Relaxed structures from a DFT study of gaseous CHFCl2; name: dichlorofluoromethane

They can include metastable forms and fragments. An ion may have rearranged or come apart. Learned potentials proposed many of the starting structures.

The neutral form of CHFCl2 (1 C, 2 Cl, 1 F and 1 H atoms, singlet), relaxed in ωB97X-D3(BJ):
5
pbc="F F F"
C -0.11 -0.049 -0.016
H -0.641 -0.993 -0.101
F -0.989 0.97 -0.121
Cl 0.674 0.016 1.556
Cl 1.066 0.056 -1.318

The cation of CHFCl2 (1 C, 2 Cl, 1 F and 1 H atoms, charge +1, doublet), relaxed in ωB97X-D3(BJ):
5
pbc="F F F"
C -0.251 0.013 -0.036
H -0.966 -0.799 -0.165
F -0.769 1.202 -0.085
Cl 0.81 -0.24 1.377
Cl 1.176 -0.176 -1.09

The anion of CHFCl2 (1 C, 2 Cl, 1 F and 1 H atoms, charge -1, doublet), relaxed in ωB97X-D3(BJ):
5
pbc="F F F"
C -0.329 0.473 0.297
H 0.516 -0.181 0.015
F -1.17 -0.016 1.226
Cl 2.152 -1.577 -0.576
Cl -1.169 1.3 -0.962
